Relaxed structures from a DFT study of gaseous GeMe3(OCH2CF3); name: trimethyl(2,2,2-trifluoroethoxy)germane

They can include metastable forms and fragments. An ion may have rearranged or come apart. Learned potentials proposed many of the starting structures.

The neutral form of GeMe3(OCH2CF3) (5 C, 3 F, 1 Ge, 11 H and 1 O atoms, singlet), relaxed in ωB97X-D3(BJ):
21
pbc="F F F"
Ge 0.586 -0.586 0.307
C -0.223 0.027 1.966
H 0.501 -0.102 2.786
H -0.493 1.092 1.913
H -1.12 -0.561 2.211
C 2.106 0.49 -0.238
H 1.841 1.555 -0.278
H 2.938 0.357 0.471
H 2.445 0.174 -1.235
C 1.029 -2.473 0.358
H 1.84 -2.662 1.078
H 1.361 -2.807 -0.636
H 0.152 -3.068 0.651
F -0.634 2.354 -0.502
C -1.498 1.756 -1.358
F -0.964 1.849 -2.586
F -2.634 2.485 -1.348
C -1.785 0.314 -0.95
O -0.656 -0.492 -1.011
H -2.247 0.362 0.053
H -2.546 -0.064 -1.654

The cation of GeMe3(OCH2CF3) (5 C, 3 F, 1 Ge, 11 H and 1 O atoms, charge +1, doublet), relaxed in ωB97X-D3(BJ):
21
pbc="F F F"
Ge 0.29 -0.759 0.465
C -0.205 0.085 2.113
H 0.629 0.027 2.826
H -0.488 1.133 1.951
H -1.064 -0.466 2.529
C 2.01 0.497 -0.309
H 1.577 1.488 -0.133
H 2.789 0.144 0.378
H 2.049 0.142 -1.345
C 1.14 -2.469 0.287
H 2.033 -2.53 0.924
H 1.401 -2.653 -0.764
H 0.407 -3.225 0.613
F -0.622 2.256 -0.331
C -1.362 1.755 -1.363
F -0.566 1.743 -2.438
F -2.38 2.584 -1.576
C -1.867 0.359 -1.013
O -0.792 -0.555 -0.888
H -2.469 0.434 -0.093
H -2.509 0.01 -1.835

The anion of GeMe3(OCH2CF3) (5 C, 3 F, 1 Ge, 11 H and 1 O atoms, charge -1, doublet), relaxed in ωB97X-D3(BJ):
21
pbc="F F F"
Ge 0.436 -0.434 0.672
C 0.617 1.003 2.028
H 1.664 1.067 2.376
H 0.316 1.968 1.594
H -0.021 0.8 2.903
C 1.865 -0.067 -0.671
H 1.652 0.874 -1.203
H 2.841 0.024 -0.162
H 1.945 -0.879 -1.412
C 1.383 -1.956 1.716
H 2.377 -1.607 2.061
H 1.519 -2.841 1.072
H 0.785 -2.251 2.595
F -3.765 0.705 -0.986
C -2.77 0.847 -1.888
F -2.639 2.176 -2.114
F -3.242 0.316 -3.059
C -1.472 0.175 -1.467
O -0.983 0.703 -0.308
H -1.715 -0.913 -1.4
H -0.793 0.289 -2.348

The neutral form of GeMe2(OCH2CF3) (4 C, 3 F, 1 Ge, 8 H and 1 O atoms, doublet), relaxed in ωB97X-D3(BJ):
17
pbc="F F F"
Ge -0.308 -1.115 -0.186
C -0.691 -1.918 -1.927
H -1.368 -2.778 -1.815
H -1.169 -1.161 -2.568
H 0.24 -2.253 -2.404
C -1.896 -0.283 0.616
H -2.263 0.519 -0.045
H -1.68 0.133 1.609
H -2.685 -1.043 0.719
F 1.398 0.233 2.182
C 1.913 1.14 1.319
F 3.125 0.696 0.949
F 2.089 2.289 2.007
C 0.987 1.373 0.131
O 0.816 0.232 -0.648
H 0.042 1.772 0.543
H 1.451 2.165 -0.482

The cation of GeMe2(OCH2CF3) (4 C, 3 F, 1 Ge, 8 H and 1 O atoms, charge +1, singlet), relaxed in ωB97X-D3(BJ):
17
pbc="F F F"
Ge -0.61 -0.367 -0.447
C -0.275 -1.85 -1.586
H -0.718 -2.768 -1.175
H -0.731 -1.636 -2.566
H 0.809 -1.968 -1.72
C -2.111 -0.072 0.689
H -3.007 0.044 0.06
H -1.975 0.835 1.294
H -2.253 -0.944 1.345
F 0.854 -0.476 1.067
C 1.777 0.655 0.911
F 2.806 0.141 0.275
F 2.102 1.004 2.129
C 0.995 1.702 0.125
O 0.317 1.047 -0.926
H 0.315 2.222 0.821
H 1.705 2.43 -0.296

The anion of GeMe2(OCH2CF3) (4 C, 3 F, 1 Ge, 8 H and 1 O atoms, charge -1, singlet), relaxed in ωB97X-D3(BJ):
17
pbc="F F F"
Ge -0.849 -1.271 0.322
C -0.674 -2.091 -1.512
H -1.605 -2.628 -1.771
H -0.495 -1.308 -2.27
H 0.158 -2.814 -1.551
C -2.234 0.121 -0.214
H -1.912 0.671 -1.117
H -2.426 0.849 0.594
H -3.193 -0.386 -0.435
F 3.283 0.47 1.08
C 2.298 1.384 0.948
F 2.518 2.028 -0.22
F 2.501 2.309 1.934
C 0.903 0.784 1.051
O 0.68 -0.123 0.051
H 0.839 0.349 2.075
H 0.209 1.656 1.034
